Relaxed structures: P63/mmc Re(10-10) on F-43m BP(100)

5 cells of Re(10-10) on 6 of BP(100), with [0001] along [001]; the film is strained by +1.8% and −1.3% in the plane and +0.0% along its normal. The learned potential PET-MAD placed the film on the substrate, for up to three pairs of terminations. DFT then relaxed up to 6 Å on each side of the interface, with the rest of the substrate held and the rest of the film rigid, and the same atoms of each slab alone.

The interface (B60P60Re50), relaxed in r2SCAN+rVV10:
170
Lattice="3.201 3.201 0 -9.6031 9.6031 0 0 0 46.08" pbc="T T F"
B 3.195 3.197 6.604
B -0.006 6.398 6.604
B -3.207 9.599 6.604
P -0.001 1.741 6.879
P 0.002 4.653 6.882
P -3.202 4.942 6.879
P -3.199 7.854 6.882
P -6.403 8.143 6.879
P -6.4 11.055 6.882
B -1.598 1.602 8.078
B 1.6 1.599 8.075
B -4.799 4.803 8.078
B -1.601 4.8 8.075
B -8 8.004 8.078
B -4.802 8.001 8.075
P -1.596 3.201 9.22
P 1.599 3.201 9.219
P -4.797 6.402 9.22
P -1.602 6.402 9.219
P -7.998 9.603 9.22
P -4.803 9.603 9.219
B 0 0 10.345
B -3.201 3.201 10.345
B 0.001 3.202 10.345
B -6.402 6.402 10.345
B -3.2 6.403 10.345
B -6.401 9.604 10.345
P 0 1.601 11.476
P -3.201 4.802 11.476
P 0 4.802 11.476
P -6.402 8.003 11.476
P -3.201 8.003 11.476
P -6.402 11.204 11.476
B -1.601 1.601 12.608
B 1.601 1.6 12.608
B -4.802 4.802 12.608
B -1.601 4.802 12.608
B -8.003 8.003 12.608
B -4.802 8.003 12.608
P -1.601 3.201 13.739
P 1.601 3.201 13.739
P -4.802 6.402 13.739
P -1.601 6.402 13.739
P -8.003 9.603 13.739
P -4.802 9.603 13.739
B 0 0 14.871
B -3.201 3.201 14.871
B 0 3.201 14.871
B -6.402 6.402 14.871
B -3.201 6.402 14.871
B -6.402 9.603 14.871
P 0 1.601 16.003
P -3.201 4.802 16.003
P 0 4.802 16.003
P -6.402 8.003 16.003
P -3.201 8.003 16.003
P -6.402 11.204 16.003
B -1.601 1.601 17.135
B 1.601 1.601 17.135
B -4.802 4.802 17.135
B -1.601 4.802 17.135
B -8.003 8.003 17.135
B -4.802 8.003 17.135
P -1.601 3.201 18.266
P 1.601 3.201 18.266
P -4.802 6.402 18.266
P -1.601 6.402 18.266
P -8.003 9.603 18.266
P -4.802 9.603 18.266
B 0 0 19.398
B -3.201 3.201 19.398
B 0 3.201 19.398
B -6.402 6.402 19.398
B -3.201 6.402 19.398
B -6.402 9.603 19.398
P 0 1.601 20.53
P -3.201 4.802 20.53
P 0 4.802 20.53
P -6.402 8.003 20.53
P -3.201 8.003 20.53
P -6.402 11.204 20.53
B -1.601 1.601 21.662
B 1.601 1.6 21.662
B -4.802 4.802 21.662
B -1.601 4.802 21.662
B -8.003 8.003 21.662
B -4.802 8.003 21.662
P -1.587 3.194 22.813
P 1.601 3.208 22.82
P -4.809 6.394 22.769
P -1.591 6.389 22.794
P -8.012 9.615 22.808
P -4.808 9.617 22.783
B -6.406 6.408 23.892
B -3.217 6.362 23.883
B 0.015 6.382 23.94
B -6.401 9.634 23.923
B -0.005 0.025 23.97
B 0.01 3.198 23.98
P -6.389 8.031 25.024
P -3.221 7.968 24.955
P -3.214 4.779 25.058
P 0.006 4.801 25.12
P -6.397 11.228 25.096
P 0.011 1.61 25.164
B -1.694 7.933 26.089
B -4.76 7.988 26.123
B -1.618 4.855 26.224
B -7.961 8.027 26.158
B -1.611 1.625 26.297
B -7.955 11.197 26.299
P -4.877 6.339 27.121
P -4.681 9.601 27.227
P -1.711 3.315 27.436
P -1.727 6.448 27.396
P 1.665 3.186 27.514
P -7.866 9.547 27.472
B -3.434 5.852 28.232
B -6.102 9.369 28.42
B -0.051 3.381 28.465
Re -3.466 3.851 29.231
Re -7.414 7.64 29.34
Re -9.419 9.529 29.306
Re -1.673 1.861 29.447
Re -5.414 5.803 29.392
Re 0.918 2.473 30.211
Re -0.979 4.486 30.185
Re -2.821 6.493 30.182
Re -4.873 8.299 30.179
Re -6.822 10.254 30.229
Re -0.689 0.923 31.746
Re -2.597 2.878 31.694
Re -4.465 4.84 31.728
Re -6.438 6.716 31.705
Re -8.385 8.601 31.727
Re -0.045 3.514 32.541
Re -3.859 7.359 32.53
Re -5.792 9.259 32.529
Re -1.917 5.456 32.554
Re -7.736 11.2 32.587
Re -1.641 1.913 34.111
Re -3.544 3.849 34.122
Re -5.464 5.766 34.11
Re -7.394 7.669 34.109
Re -9.32 9.585 34.135
Re 0.928 2.555 34.926
Re -0.993 4.476 34.926
Re -2.914 6.397 34.926
Re -4.834 8.317 34.926
Re -6.755 10.238 34.926
Re -0.674 0.954 36.529
Re -2.595 2.874 36.529
Re -4.516 4.795 36.529
Re -6.436 6.716 36.529
Re -8.357 8.636 36.529
Re -0.034 3.516 37.334
Re -1.955 5.436 37.334
Re -3.875 7.357 37.334
Re -5.796 9.278 37.334
Re -7.717 11.198 37.334
Re -1.636 1.92 38.918
Re -3.557 3.84 38.918
Re -5.477 5.761 38.918
Re -7.398 7.682 38.918
Re -9.318 9.602 38.918
Re 0.928 2.556 39.558
Re -0.992 4.476 39.558
Re -2.913 6.397 39.558
Re -4.833 8.318 39.558
Re -6.754 10.238 39.558

The strained slab of P63/mmc Re(10-10) alone (Re50), relaxed in r2SCAN+rVV10:
50
Lattice="3.201 3.201 0 -9.6031 9.6031 0 0 0 24" pbc="T T F"
Re -1.612 1.96 6.956
Re -3.533 3.88 6.957
Re -5.453 5.8 6.956
Re -7.374 7.721 6.956
Re -9.295 9.642 6.957
Re 0.947 2.602 7.608
Re -0.974 4.523 7.608
Re -2.895 6.444 7.608
Re -4.815 8.364 7.608
Re -6.736 10.285 7.608
Re -0.654 1.001 9.197
Re -2.575 2.921 9.197
Re -4.496 4.842 9.197
Re -6.416 6.763 9.197
Re -8.337 8.683 9.197
Re -0.013 3.562 9.998
Re -1.934 5.482 9.998
Re -3.855 7.403 9.998
Re -5.775 9.324 9.999
Re -7.696 11.245 9.999
Re -1.614 1.961 11.593
Re -3.535 3.882 11.593
Re -5.455 5.803 11.593
Re -7.376 7.723 11.593
Re -9.296 9.644 11.593
Re 0.947 2.601 12.389
Re -0.973 4.522 12.389
Re -2.894 6.443 12.389
Re -4.814 8.363 12.389
Re -6.735 10.284 12.389
Re -0.654 1 13.992
Re -2.575 2.92 13.992
Re -4.496 4.841 13.992
Re -6.416 6.762 13.992
Re -8.337 8.682 13.992
Re -0.014 3.562 14.797
Re -1.935 5.482 14.797
Re -3.856 7.403 14.797
Re -5.776 9.324 14.797
Re -7.697 11.244 14.797
Re -1.616 1.966 16.381
Re -3.537 3.886 16.381
Re -5.457 5.807 16.381
Re -7.378 7.728 16.381
Re -9.299 9.648 16.381
Re 0.948 2.602 17.021
Re -0.972 4.522 17.021
Re -2.893 6.443 17.021
Re -4.814 8.364 17.021
Re -6.734 10.284 17.021

The interface (B60P60Re50), relaxed in r2SCAN+rVV10:
170
Lattice="3.201 3.201 0 -9.6031 9.6031 0 0 0 48" pbc="T T F"
P 0.001 4.794 7.062
P -3.2 7.995 7.062
P -6.401 11.196 7.062
B -1.128 4.801 8.532
B 1.129 4.803 8.535
B -4.329 8.002 8.532
B -2.072 8.004 8.535
B -7.53 11.203 8.532
B -5.273 11.205 8.535
P -1.599 3.201 9.511
P 1.602 3.201 9.509
P -4.801 6.402 9.511
P -1.599 6.402 9.509
P -8.002 9.603 9.511
P -4.8 9.603 9.509
B 0.001 0.044 10.665
B -3.2 3.245 10.665
B 0.001 3.156 10.666
B -6.401 6.446 10.665
B -3.2 6.357 10.666
B -6.401 9.558 10.666
P 0 1.599 11.816
P -3.201 4.801 11.816
P 0.001 4.801 11.778
P -6.402 8.002 11.816
P -3.2 8.002 11.778
P -6.401 11.203 11.778
B -1.601 1.601 12.928
B 1.601 1.6 12.928
B -4.802 4.802 12.928
B -1.601 4.802 12.928
B -8.003 8.003 12.928
B -4.802 8.003 12.928
P -1.601 3.201 14.06
P 1.601 3.201 14.06
P -4.802 6.402 14.06
P -1.601 6.402 14.06
P -8.003 9.603 14.06
P -4.802 9.603 14.06
B 0 0 15.192
B -3.201 3.201 15.192
B 0 3.201 15.192
B -6.402 6.402 15.192
B -3.201 6.402 15.192
B -6.402 9.603 15.192
P 0 1.601 16.324
P -3.201 4.802 16.324
P 0 4.802 16.324
P -6.402 8.003 16.324
P -3.201 8.003 16.324
P -6.402 11.204 16.324
B -1.601 1.601 17.455
B 1.601 1.601 17.455
B -4.802 4.802 17.455
B -1.601 4.802 17.455
B -8.003 8.003 17.455
B -4.802 8.003 17.455
P -1.601 3.201 18.587
P 1.601 3.201 18.587
P -4.802 6.402 18.587
P -1.601 6.402 18.587
P -8.003 9.603 18.587
P -4.802 9.603 18.587
B 0 0 19.719
B -3.201 3.201 19.719
B 0 3.201 19.719
B -6.402 6.402 19.719
B -3.201 6.402 19.719
B -6.402 9.603 19.719
P 0 1.601 20.851
P -3.201 4.802 20.851
P 0 4.802 20.851
P -6.402 8.003 20.851
P -3.201 8.003 20.851
P -6.402 11.204 20.851
B -1.601 1.601 21.982
B 1.601 1.6 21.982
B -4.802 4.802 21.982
B -1.601 4.802 21.982
B -8.003 8.003 21.982
B -4.802 8.003 21.982
P -1.601 3.201 23.114
P 1.601 3.201 23.114
P -4.802 6.402 23.114
P -1.601 6.402 23.114
P -8.003 9.603 23.114
P -4.802 9.603 23.114
B -3.187 6.397 24.24
B -6.408 9.611 24.242
B -3.207 9.595 24.228
B 0.004 3.21 24.263
B 3.193 3.206 24.259
B 0.004 6.394 24.258
P -6.426 7.994 25.343
P -0.006 1.613 25.403
P -3.176 4.8 25.379
P 0.014 4.804 25.431
P -3.19 7.997 25.363
P -6.417 11.206 25.399
B -4.831 7.982 26.426
B 1.575 1.597 26.541
B -4.764 4.818 26.488
B -4.8 11.196 26.504
B -1.574 1.631 26.584
B -1.603 4.791 26.557
P -4.811 6.44 27.615
P -1.585 6.439 27.627
P -4.832 9.527 27.57
P 1.616 3.202 27.686
P -7.989 9.583 27.689
P -1.591 3.23 27.799
B -3.232 9.452 28.644
B -3.194 6.583 28.689
B -6.347 9.647 28.778
B -6.38 12.615 28.846
B 0.068 3.359 28.929
B -0.078 6.341 28.891
P -6.872 7.867 29.586
P -3.376 5.033 29.729
P 0.218 1.535 29.762
Re -0.007 4.953 30.677
Re -5.752 10.847 30.661
Re -1.906 6.965 30.813
Re -3.786 8.894 30.813
Re 1.917 3.07 30.86
Re -0.698 2.471 31.704
Re -2.444 4.361 31.711
Re -4.453 6.3 31.671
Re -6.274 8.302 31.742
Re -8.271 10.147 31.672
Re 0.966 4.063 33.204
Re -0.928 5.985 33.187
Re -2.846 7.912 33.168
Re -4.747 9.869 33.211
Re -6.688 11.755 33.163
Re 0.351 1.5 34.01
Re -3.5 5.365 34.01
Re -5.389 7.285 34.033
Re -7.327 9.227 34.048
Re -1.564 3.423 34.076
Re 1.954 3.111 35.586
Re 0.029 5.036 35.613
Re -1.887 6.954 35.581
Re -3.799 8.882 35.589
Re -5.719 10.799 35.596
Re -0.6 2.473 36.405
Re -2.521 4.394 36.405
Re -4.442 6.314 36.405
Re -6.362 8.235 36.405
Re -8.283 10.156 36.405
Re 0.999 4.072 38.009
Re -0.922 5.993 38.009
Re -2.842 7.914 38.009
Re -4.763 9.834 38.009
Re -6.684 11.755 38.009
Re 0.359 1.513 38.814
Re -1.562 3.433 38.814
Re -3.483 5.354 38.814
Re -5.403 7.275 38.814
Re -7.324 9.195 38.814
Re 1.958 3.118 40.398
Re 0.037 5.038 40.398
Re -1.883 6.959 40.398
Re -3.804 8.88 40.398
Re -5.725 10.8 40.398
Re -0.6 2.473 41.037
Re -2.52 4.394 41.037
Re -4.441 6.315 41.037
Re -6.361 8.235 41.037
Re -8.282 10.156 41.037
